Relaxed structures from a DFT study of Zn on Co's site at the basal ⟨a⟩ edge dislocation in Co (P63/mmc)

They can include metastable forms and reference structures, such as a clean host or a free molecule. Learned potentials proposed many of the starting structures, and made any amorphous part.

The defect in the dipole's cell (Co743Zn, net moment 1232.6 μB), relaxed in RPBE with the first 506 atoms held:
744
Lattice="39.1538 0 0 0.0682 24.4975 2.1788 0 0 8.7151" pbc="T T T"
Co 9.427 5.296 0.511
Co 12.111 5.293 0.528
Co 4.012 5.225 0.642
Co 6.728 5.303 0.561
Co 14.832 5.261 0.603
Co 38.115 0.956 0.746
Co 1.569 1.085 0.725
Co 17.309 1.12 0.718
Co 4.181 1.202 0.7
Co 14.694 1.227 0.691
Co 6.795 1.272 0.68
Co 9.428 1.291 0.673
Co 12.07 1.279 0.676
Co 25.227 4.828 0.71
Co 27.77 4.785 0.712
Co 30.311 4.782 0.713
Co 32.853 4.818 0.712
Co 22.678 4.904 0.705
Co 35.397 4.888 0.71
Co 20.113 5.01 0.694
Co 37.952 4.985 0.704
Co 1.378 5.101 0.686
Co 17.511 5.135 0.667
Co 35.516 0.841 0.763
Co 5.88 9.446 0.857
Co 10.704 9.447 0.927
Co 8.297 9.457 0.914
Co 13.114 9.45 0.887
Co 8.098 3.301 1.234
Co 10.758 3.294 1.22
Co 2.815 3.167 1.345
Co 16.056 3.208 1.316
Co 5.452 3.277 1.287
Co 13.414 3.287 1.257
Co 34.178 2.823 1.438
Co 36.756 2.914 1.421
Co 0.197 3.033 1.391
Co 18.688 3.068 1.37
Co 26.546 6.84 1.409
Co 29.05 6.818 1.407
Co 31.555 6.834 1.409
Co 24.046 6.899 1.417
Co 34.058 6.886 1.416
Co 21.556 6.989 1.432
Co 36.555 6.968 1.428
Co 39.034 7.077 1.449
Co 33.972 10.98 1.388
Co 36.426 11.074 1.426
Co 36.335 15.195 1.408
Co 19.091 7.109 1.463
Co 2.326 7.209 1.496
Co 16.668 7.256 1.538
Co 19.27 11.233 1.478
Co 38.873 11.199 1.466
Co 2.159 11.333 1.507
Co 16.831 11.371 1.524
Co 38.774 15.333 1.453
Co 2.073 15.455 1.482
Co 4.541 15.55 1.504
Co 16.923 15.485 1.489
Co 7.018 15.61 1.521
Co 9.498 15.634 1.53
Co 11.977 15.621 1.527
Co 14.454 15.571 1.511
Co 4.726 7.351 1.606
Co 4.603 11.448 1.552
Co 7.053 11.51 1.598
Co 9.497 11.519 1.625
Co 11.937 11.513 1.614
Co 14.385 11.471 1.573
Co 7.105 7.394 1.748
Co 14.284 7.38 1.679
Co 9.499 7.357 1.81
Co 11.901 7.366 1.789
Co 8.084 5.301 2.708
Co 10.768 5.293 2.689
Co 13.466 5.29 2.739
Co 2.685 5.163 2.847
Co 16.184 5.202 2.819
Co 5.364 5.279 2.782
Co 24.104 8.946 2.848
Co 26.58 8.887 2.831
Co 29.059 8.865 2.824
Co 31.539 8.88 2.83
Co 34.017 8.931 2.846
Co 36.408 13.135 2.837
Co 36.248 17.255 2.838
Co 36.815 0.895 2.934
Co 0.264 1.021 2.915
Co 2.875 1.147 2.892
Co 5.487 1.244 2.867
Co 16.001 1.18 2.883
Co 8.109 1.286 2.854
Co 10.75 1.288 2.852
Co 13.384 1.26 2.861
Co 26.499 4.802 2.89
Co 29.041 4.779 2.891
Co 31.582 4.795 2.891
Co 34.124 4.849 2.89
Co 23.953 4.862 2.887
Co 36.673 4.933 2.886
Co 0.084 5.042 2.875
Co 21.398 4.954 2.88
Co 18.818 5.07 2.862
Co 21.639 9.041 2.872
Co 36.488 9.019 2.867
Co 38.945 9.135 2.894
Co 19.189 9.169 2.905
Co 2.234 9.27 2.934
Co 38.848 13.268 2.879
Co 2.138 13.397 2.919
Co 16.854 13.429 2.932
Co 38.682 17.392 2.898
Co 2 17.507 2.923
Co 4.494 17.596 2.936
Co 14.507 17.618 2.94
Co 6.996 17.656 2.944
Co 9.501 17.681 2.947
Co 12.005 17.668 2.946
Co 1.774 21.559 2.94
Co 4.356 21.657 2.92
Co 6.929 21.723 2.91
Co 12.077 21.736 2.91
Co 14.652 21.68 2.919
Co 9.502 21.751 2.907
Co 16.754 9.315 2.956
Co 4.665 9.403 2.997
Co 14.325 9.43 3.032
Co 4.591 13.5 2.958
Co 14.402 13.522 2.971
Co 7.047 13.562 2.987
Co 9.499 13.581 2.998
Co 11.949 13.57 2.994
Co 38.328 21.434 2.974
Co 9.501 9.449 3.107
Co 7.091 9.462 3.068
Co 11.908 9.45 3.091
Co 6.774 3.299 3.437
Co 9.428 3.297 3.399
Co 12.088 3.293 3.412
Co 1.503 3.099 3.549
Co 17.375 3.14 3.523
Co 4.133 3.23 3.496
Co 14.736 3.26 3.465
Co 32.892 2.789 3.622
Co 35.466 2.864 3.609
Co 19.995 3.001 3.57
Co 38.051 2.971 3.586
Co 27.798 6.824 3.586
Co 30.302 6.821 3.586
Co 22.799 6.94 3.602
Co 25.295 6.865 3.591
Co 32.807 6.855 3.591
Co 35.308 6.923 3.6
Co 20.319 7.046 3.622
Co 37.798 7.02 3.615
Co 1.109 7.141 3.646
Co 32.744 10.949 3.552
Co 35.2 11.022 3.585
Co 37.65 11.134 3.625
Co 37.553 15.265 3.612
Co 0.845 15.397 3.647
Co 3.142 19.59 3.646
Co 15.861 19.616 3.647
Co 5.689 19.667 3.643
Co 8.231 19.712 3.642
Co 10.772 19.718 3.642
Co 13.314 19.685 3.644
Co 36.955 23.383 3.635
Co 0.411 23.512 3.613
Co 3.012 23.633 3.595
Co 5.606 23.722 3.579
Co 13.402 23.739 3.573
Co 15.998 23.662 3.589
Co 8.2 23.768 3.565
Co 10.802 23.773 3.561
Co 17.873 7.18 3.671
Co 3.531 7.281 3.721
Co 0.939 11.266 3.665
Co 18.051 11.304 3.68
Co 3.38 11.396 3.708
Co 15.61 11.429 3.727
Co 3.305 15.506 3.672
Co 15.69 15.533 3.68
Co 5.779 15.585 3.692
Co 8.258 15.627 3.706
Co 10.738 15.632 3.709
Co 13.216 15.601 3.699
Co 37.147 19.369 3.677
Co 0.583 19.487 3.654
Co 15.473 7.331 3.782
Co 5.828 11.487 3.755
Co 8.277 11.519 3.794
Co 10.717 11.517 3.803
Co 13.16 11.499 3.775
Co 5.916 7.396 3.861
Co 13.095 7.382 3.925
Co 8.299 7.373 3.97
Co 10.701 7.354 3.988
Co 6.728 5.302 4.919
Co 9.427 5.296 4.868
Co 12.111 5.294 4.886
Co 14.694 1.227 5.049
Co 6.795 1.272 5.037
Co 9.428 1.291 5.031
Co 12.07 1.279 5.034
Co 1.378 5.101 5.043
Co 17.511 5.135 5.024
Co 4.011 5.226 4.999
Co 14.831 5.261 4.96
Co 25.342 8.911 5.017
Co 27.82 8.871 5.004
Co 30.299 8.868 5.004
Co 32.779 8.901 5.016
Co 22.87 8.989 5.038
Co 35.254 8.971 5.035
Co 35.186 13.076 4.993
Co 37.628 13.2 5.037
Co 35.516 0.841 5.121
Co 38.115 0.956 5.104
Co 1.569 1.085 5.083
Co 17.309 1.12 5.075
Co 4.181 1.202 5.058
Co 25.227 4.828 5.067
Co 27.77 4.785 5.07
Co 30.311 4.782 5.07
Co 32.853 4.818 5.07
Co 22.678 4.904 5.063
Co 35.397 4.888 5.068
Co 20.113 5.01 5.052
Co 37.952 4.985 5.061
Co 20.412 9.102 5.065
Co 37.719 9.074 5.058
Co 1.014 9.201 5.09
Co 17.97 9.241 5.106
Co 3.45 9.34 5.14
Co 0.915 13.334 5.078
Co 18.077 13.368 5.088
Co 3.363 13.453 5.117
Co 15.628 13.481 5.131
Co 37.459 17.326 5.054
Co 0.76 17.452 5.092
Co 3.245 17.555 5.109
Co 5.744 17.63 5.119
Co 13.257 17.647 5.123
Co 15.755 17.58 5.113
Co 8.248 17.673 5.125
Co 10.753 17.679 5.126
Co 0.477 21.499 5.134
Co 3.067 21.612 5.108
Co 15.941 21.639 5.106
Co 5.642 21.695 5.093
Co 8.215 21.742 5.087
Co 10.789 21.749 5.087
Co 13.364 21.713 5.092
Co 5.88 9.446 5.214
Co 15.539 9.382 5.171
Co 13.114 9.45 5.245
Co 5.819 13.536 5.153
Co 8.274 13.576 5.174
Co 10.724 13.579 5.176
Co 13.175 13.552 5.164
Co 37.018 21.367 5.176
Co 10.704 9.447 5.285
Co 8.297 9.457 5.272
Co 5.452 3.278 5.645
Co 8.099 3.301 5.591
Co 10.759 3.294 5.577
Co 13.414 3.287 5.615
Co 0.197 3.033 5.748
Co 18.688 3.068 5.727
Co 2.815 3.167 5.703
Co 16.056 3.208 5.674
Co 33.972 10.98 5.746
Co 6.902 23.75 5.75
Co 9.5 23.775 5.739
Co 12.103 23.761 5.744
Co 34.178 2.823 5.795
Co 36.756 2.914 5.778
Co 26.546 6.84 5.767
Co 29.05 6.818 5.765
Co 31.555 6.834 5.767
Co 24.046 6.899 5.774
Co 34.058 6.886 5.774
Co 21.556 6.989 5.789
Co 36.555 6.968 5.786
Co 19.091 7.109 5.82
Co 39.034 7.077 5.806
Co 36.426 11.074 5.784
Co 19.27 11.233 5.835
Co 38.873 11.199 5.823
Co 36.335 15.195 5.766
Co 38.774 15.333 5.81
Co 2.073 15.455 5.839
Co 16.923 15.485 5.847
Co 38.447 19.429 5.842
Co 1.865 19.542 5.828
Co 4.416 19.633 5.823
Co 6.96 19.694 5.821
Co 9.501 19.72 5.82
Co 12.043 19.706 5.822
Co 14.587 19.655 5.824
Co 35.649 23.324 5.827
Co 38.261 23.447 5.803
Co 1.712 23.575 5.783
Co 17.298 23.608 5.777
Co 4.309 23.683 5.766
Co 14.7 23.706 5.76
Co 2.326 7.209 5.854
Co 16.668 7.256 5.895
Co 2.159 11.333 5.865
Co 4.603 11.448 5.91
Co 16.831 11.371 5.882
Co 14.385 11.471 5.93
Co 4.541 15.55 5.861
Co 7.018 15.61 5.879
Co 9.498 15.634 5.888
Co 11.977 15.621 5.884
Co 14.454 15.571 5.869
Co 4.726 7.352 5.964
Co 14.284 7.38 6.036
Co 7.053 11.51 5.956
Co 9.497 11.519 5.982
Co 11.937 11.513 5.972
Co 7.105 7.393 6.106
Co 11.901 7.366 6.147
Co 9.498 7.357 6.167
Co 10.768 5.293 7.047
Co 5.364 5.28 7.14
Co 8.084 5.301 7.065
Co 13.467 5.29 7.097
Co 2.875 1.147 7.249
Co 5.487 1.244 7.225
Co 16.001 1.18 7.24
Co 8.109 1.286 7.211
Co 10.75 1.288 7.21
Co 13.385 1.26 7.218
Co 26.499 4.802 7.247
Co 29.041 4.779 7.249
Co 31.582 4.795 7.249
Co 34.124 4.849 7.248
Co 23.953 4.862 7.244
Co 36.673 4.933 7.244
Co 0.084 5.042 7.233
Co 21.398 4.954 7.237
Co 18.818 5.07 7.22
Co 2.685 5.163 7.205
Co 16.184 5.202 7.176
Co 24.104 8.946 7.205
Co 26.58 8.887 7.188
Co 29.059 8.865 7.181
Co 31.539 8.88 7.188
Co 34.017 8.931 7.204
Co 21.639 9.041 7.229
Co 36.488 9.019 7.225
Co 36.408 13.135 7.194
Co 38.848 13.268 7.237
Co 36.248 17.255 7.195
Co 36.815 0.895 7.292
Co 0.264 1.021 7.273
Co 38.945 9.135 7.252
Co 19.189 9.169 7.262
Co 2.234 9.27 7.291
Co 16.754 9.314 7.314
Co 2.138 13.397 7.276
Co 16.854 13.429 7.289
Co 4.591 13.5 7.315
Co 14.402 13.522 7.328
Co 7.047 13.562 7.345
Co 38.682 17.392 7.256
Co 2 17.507 7.28
Co 4.494 17.596 7.293
Co 14.507 17.618 7.297
Co 6.996 17.656 7.302
Co 9.501 17.681 7.305
Co 12.005 17.668 7.304
Co 38.328 21.434 7.332
Co 1.774 21.558 7.298
Co 4.356 21.658 7.278
Co 6.929 21.723 7.268
Co 12.077 21.736 7.267
Co 14.652 21.68 7.276
Co 9.502 21.751 7.265
Co 4.665 9.403 7.354
Co 14.325 9.43 7.389
Co 7.091 9.461 7.426
Co 11.908 9.45 7.449
Co 9.499 13.581 7.356
Co 11.949 13.57 7.351
Co 9.501 9.449 7.464
Co 6.773 3.299 7.794
Co 9.428 3.296 7.756
Co 12.088 3.293 7.769
Co 14.736 3.26 7.823
Co 19.995 3.001 7.927
Co 38.051 2.971 7.944
Co 1.503 3.099 7.906
Co 17.375 3.14 7.881
Co 4.133 3.23 7.853
Co 27.798 6.824 7.944
Co 30.302 6.821 7.944
Co 25.295 6.865 7.948
Co 32.807 6.855 7.948
Co 32.744 10.949 7.909
Co 35.2 11.022 7.943
Co 5.605 23.722 7.937
Co 13.402 23.739 7.93
Co 15.998 23.662 7.947
Co 8.2 23.768 7.922
Co 10.802 23.773 7.919
Co 32.892 2.789 7.979
Co 35.466 2.864 7.967
Co 22.799 6.94 7.959
Co 35.308 6.923 7.958
Co 20.319 7.046 7.98
Co 37.798 7.02 7.973
Co 1.109 7.141 8.003
Co 17.873 7.18 8.028
Co 37.65 11.134 7.982
Co 0.939 11.266 8.022
Co 18.051 11.304 8.037
Co 37.553 15.265 7.969
Co 0.845 15.397 8.005
Co 3.305 15.506 8.03
Co 15.69 15.532 8.037
Co 5.779 15.585 8.049
Co 37.147 19.368 8.035
Co 0.583 19.487 8.012
Co 3.142 19.59 8.003
Co 15.861 19.616 8.005
Co 5.689 19.667 8
Co 8.231 19.712 7.999
Co 10.772 19.718 8
Co 13.314 19.685 8.001
Co 36.955 23.383 7.993
Co 0.411 23.512 7.971
Co 3.012 23.633 7.953
Co 3.531 7.281 8.078
Co 15.473 7.33 8.139
Co 3.38 11.396 8.066
Co 15.61 11.429 8.085
Co 5.828 11.487 8.112
Co 13.16 11.5 8.132
Co 8.258 15.627 8.063
Co 10.738 15.632 8.067
Co 13.216 15.601 8.056
Co 5.916 7.397 8.218
Co 8.276 11.519 8.152
Co 10.717 11.517 8.16
Co 8.298 7.372 8.327
Co 10.701 7.354 8.346
Co 13.095 7.382 8.282
Co 35.186 13.076 9.35
Co 25.342 8.911 9.374
Co 27.82 8.871 9.362
Co 30.299 8.868 9.361
Co 32.779 8.901 9.373
Co 22.87 8.989 9.395
Co 35.254 8.971 9.392
Co 20.412 9.102 9.423
Co 37.719 9.074 9.416
Co 1.014 9.201 9.448
Co 37.628 13.2 9.395
Co 0.915 13.334 9.435
Co 18.077 13.368 9.446
Co 37.459 17.326 9.411
Co 0.76 17.452 9.449
Co 5.642 21.695 9.45
Co 8.215 21.742 9.444
Co 10.789 21.749 9.444
Co 13.364 21.713 9.449
Co 17.97 9.241 9.464
Co 3.45 9.34 9.498
Co 15.539 9.382 9.529
Co 3.363 13.453 9.475
Co 5.819 13.536 9.511
Co 15.628 13.481 9.489
Co 8.274 13.576 9.531
Co 10.724 13.579 9.534
Co 13.175 13.551 9.521
Co 3.245 17.555 9.466
Co 5.744 17.63 9.477
Co 13.257 17.647 9.48
Co 15.755 17.58 9.471
Co 8.248 17.673 9.482
Co 10.753 17.679 9.484
Co 37.018 21.367 9.533
Co 0.477 21.499 9.492
Co 3.066 21.612 9.465
Co 15.941 21.639 9.463
Co 1.712 23.575 10.14
Co 17.298 23.608 10.134
Co 4.309 23.683 10.124
Co 6.902 23.75 10.108
Co 14.7 23.706 10.117
Co 9.5 23.776 10.097
Co 12.103 23.761 10.102
Co 38.447 19.429 10.2
Co 1.865 19.542 10.185
Co 4.416 19.632 10.18
Co 6.96 19.694 10.178
Co 9.501 19.72 10.178
Co 12.043 19.706 10.179
Co 14.587 19.655 10.181
Co 35.649 23.324 10.184
Co 38.261 23.447 10.16
Co 19.922 0.99 0.74
Co 27.725 0.731 0.79
Co 30.328 0.728 0.792
Co 25.124 0.774 0.775
Co 32.924 0.764 0.779
Co 22.527 0.866 0.759
Co 24.248 15.094 1.348
Co 33.906 15.072 1.34
Co 29.031 2.748 1.447
Co 23.88 2.838 1.431
Co 26.456 2.772 1.442
Co 31.605 2.766 1.446
Co 21.294 2.94 1.408
Co 26.615 10.934 1.364
Co 29.066 10.916 1.357
Co 31.517 10.928 1.364
Co 24.161 10.995 1.393
Co 21.711 11.1 1.435
Co 21.817 15.224 1.416
Co 19.378 15.364 1.459
Co 26.689 17.051 2.586
Co 31.477 17.11 2.586
Co 29.08 17.151 2.552
Co 29.074 12.973 2.73
Co 31.514 12.982 2.748
Co 24.317 17.145 2.728
Co 33.857 17.121 2.713
Co 24.177 13.042 2.795
Co 26.63 12.982 2.752
Co 33.963 13.03 2.791
Co 21.736 13.163 2.843
Co 21.913 17.284 2.846
Co 23.829 0.817 2.947
Co 34.22 0.796 2.95
Co 21.227 0.924 2.929
Co 18.616 1.056 2.908
Co 19.298 13.301 2.887
Co 19.477 17.423 2.902
Co 17.001 17.534 2.926
Co 17.231 21.589 2.936
Co 26.424 0.747 2.963
Co 29.024 0.726 2.973
Co 31.627 0.741 2.966
Co 22.44 21.334 3.009
Co 35.704 21.301 3.022
Co 19.825 21.468 2.965
Co 27.779 21.233 3.116
Co 30.427 21.204 3.122
Co 33.066 21.208 3.08
Co 25.064 21.262 3.061
Co 27.875 15.033 3.439
Co 30.279 15.044 3.436
Co 27.841 10.921 3.538
Co 30.291 10.918 3.537
Co 25.459 15.034 3.488
Co 32.693 15.041 3.484
Co 25.169 2.8 3.617
Co 27.743 2.755 3.625
Co 30.318 2.752 3.626
Co 22.59 2.885 3.6
Co 22.935 11.042 3.592
Co 25.388 10.959 3.556
Co 20.49 11.165 3.635
Co 35.12 15.127 3.556
Co 23.034 15.155 3.563
Co 20.6 15.297 3.619
Co 21.206 23.416 3.627
Co 18.598 23.547 3.606
Co 18.153 15.428 3.654
Co 34.497 19.245 3.731
Co 23.598 19.265 3.707
Co 20.998 19.399 3.672
Co 18.414 19.517 3.653
Co 26.447 23.229 3.669
Co 29.093 23.208 3.681
Co 31.729 23.223 3.677
Co 23.82 23.293 3.654
Co 34.344 23.276 3.66
Zn 26.376 19.194 3.792
Co 29.139 19.206 3.847
Co 31.772 19.193 3.812
Co 27.892 17.108 4.749
Co 30.289 17.131 4.738
Co 25.488 17.066 4.841
Co 32.672 17.098 4.819
Co 27.851 12.975 4.917
Co 30.291 12.976 4.914
Co 32.738 12.998 4.947
Co 25.405 13.004 4.953
Co 22.956 13.097 4.998
Co 20.518 13.232 5.044
Co 23.112 17.212 4.977
Co 35.049 17.182 4.962
Co 27.722 0.729 5.149
Co 30.327 0.727 5.149
Co 25.127 0.774 5.135
Co 32.924 0.762 5.137
Co 22.527 0.865 5.116
Co 19.922 0.989 5.098
Co 20.698 17.357 5.059
Co 18.241 17.482 5.095
Co 18.526 21.531 5.127
Co 34.386 21.243 5.229
Co 23.772 21.259 5.224
Co 21.135 21.4 5.166
Co 26.422 21.231 5.293
Co 29.09 21.203 5.313
Co 31.744 21.198 5.285
Co 26.669 15.034 5.643
Co 29.077 15.046 5.608
Co 31.485 15.035 5.634
Co 26.615 10.935 5.723
Co 29.067 10.915 5.715
Co 31.517 10.928 5.721
Co 24.245 15.088 5.704
Co 33.906 15.071 5.698
Co 29.031 2.748 5.804
Co 23.881 2.838 5.788
Co 26.456 2.772 5.801
Co 31.605 2.766 5.803
Co 21.295 2.94 5.765
Co 24.16 10.994 5.752
Co 21.711 11.1 5.792
Co 21.817 15.224 5.773
Co 19.378 15.365 5.817
Co 19.701 19.46 5.838
Co 17.135 19.569 5.828
Co 25.135 23.248 5.846
Co 33.038 23.241 5.849
Co 22.52 23.35 5.817
Co 19.903 23.481 5.794
Co 22.304 19.334 5.869
Co 35.834 19.305 5.877
Co 27.765 23.21 5.858
Co 30.41 23.212 5.858
Co 24.989 19.202 5.971
Co 27.781 19.197 6.043
Co 30.439 19.197 6.02
Co 33.136 19.204 5.952
Co 26.687 17.123 6.949
Co 29.09 17.129 6.911
Co 31.483 17.113 6.945
Co 26.629 12.984 7.112
Co 29.072 12.976 7.089
Co 31.513 12.981 7.106
Co 33.963 13.029 7.149
Co 24.304 17.121 7.09
Co 33.859 17.119 7.071
Co 24.18 13.045 7.155
Co 21.736 13.161 7.2
Co 19.298 13.301 7.245
Co 21.912 17.285 7.206
Co 26.424 0.747 7.323
Co 29.026 0.723 7.33
Co 31.627 0.74 7.322
Co 23.826 0.815 7.304
Co 34.22 0.797 7.307
Co 21.225 0.925 7.285
Co 18.615 1.056 7.265
Co 19.475 17.422 7.259
Co 17 17.534 7.284
Co 19.826 21.468 7.322
Co 17.231 21.589 7.293
Co 25.093 21.222 7.441
Co 33.067 21.208 7.437
Co 22.45 21.328 7.367
Co 35.704 21.3 7.38
Co 27.749 21.206 7.491
Co 30.415 21.199 7.482
Co 27.874 15.042 7.795
Co 30.28 15.042 7.796
Co 32.693 15.041 7.841
Co 25.461 15.054 7.848
Co 27.841 10.921 7.895
Co 30.291 10.919 7.895
Co 22.935 11.043 7.95
Co 25.388 10.959 7.913
Co 23.03 15.149 7.923
Co 35.121 15.126 7.914
Co 25.169 2.8 7.974
Co 27.744 2.754 7.982
Co 30.318 2.752 7.983
Co 22.589 2.885 7.957
Co 20.489 11.164 7.992
Co 20.599 15.296 7.976
Co 18.153 15.428 8.012
Co 20.999 19.399 8.027
Co 18.416 19.517 8.011
Co 26.446 23.225 8.037
Co 29.088 23.21 8.036
Co 31.727 23.219 8.033
Co 23.824 23.298 8.008
Co 34.344 23.276 8.018
Co 21.209 23.414 7.983
Co 18.599 23.547 7.963
Co 34.496 19.245 8.088
Co 23.646 19.262 8.075
Co 26.378 19.206 8.162
Co 29.075 19.199 8.199
Co 31.774 19.196 8.169
Co 27.881 17.128 9.089
Co 30.282 17.134 9.095
Co 25.501 17.118 9.188
Co 32.669 17.1 9.177
Co 25.403 13.007 9.31
Co 27.853 12.976 9.274
Co 30.292 12.977 9.272
Co 32.737 12.998 9.304
Co 23.115 17.207 9.333
Co 35.048 17.182 9.32
Co 22.957 13.099 9.357
Co 20.518 13.231 9.402
Co 20.699 17.357 9.416
Co 18.241 17.481 9.453
Co 21.129 21.403 9.52
Co 18.525 21.531 9.484
Co 31.749 21.201 9.641
Co 34.387 21.244 9.587
Co 23.752 21.273 9.57
Co 26.421 21.192 9.657
Co 29.1 21.205 9.662
Co 26.669 15.036 9.99
Co 31.485 15.036 9.991
Co 29.078 15.05 9.969
Co 22.292 19.335 10.219
Co 35.833 19.305 10.235
Co 19.7 19.46 10.196
Co 17.135 19.569 10.185
Co 25.129 23.249 10.198
Co 27.769 23.207 10.213
Co 30.412 23.212 10.215
Co 33.038 23.242 10.206
Co 22.513 23.354 10.176
Co 19.901 23.482 10.152
Co 24.938 19.226 10.257
Co 27.781 19.203 10.34
Co 33.137 19.206 10.309
Co 30.439 19.201 10.366
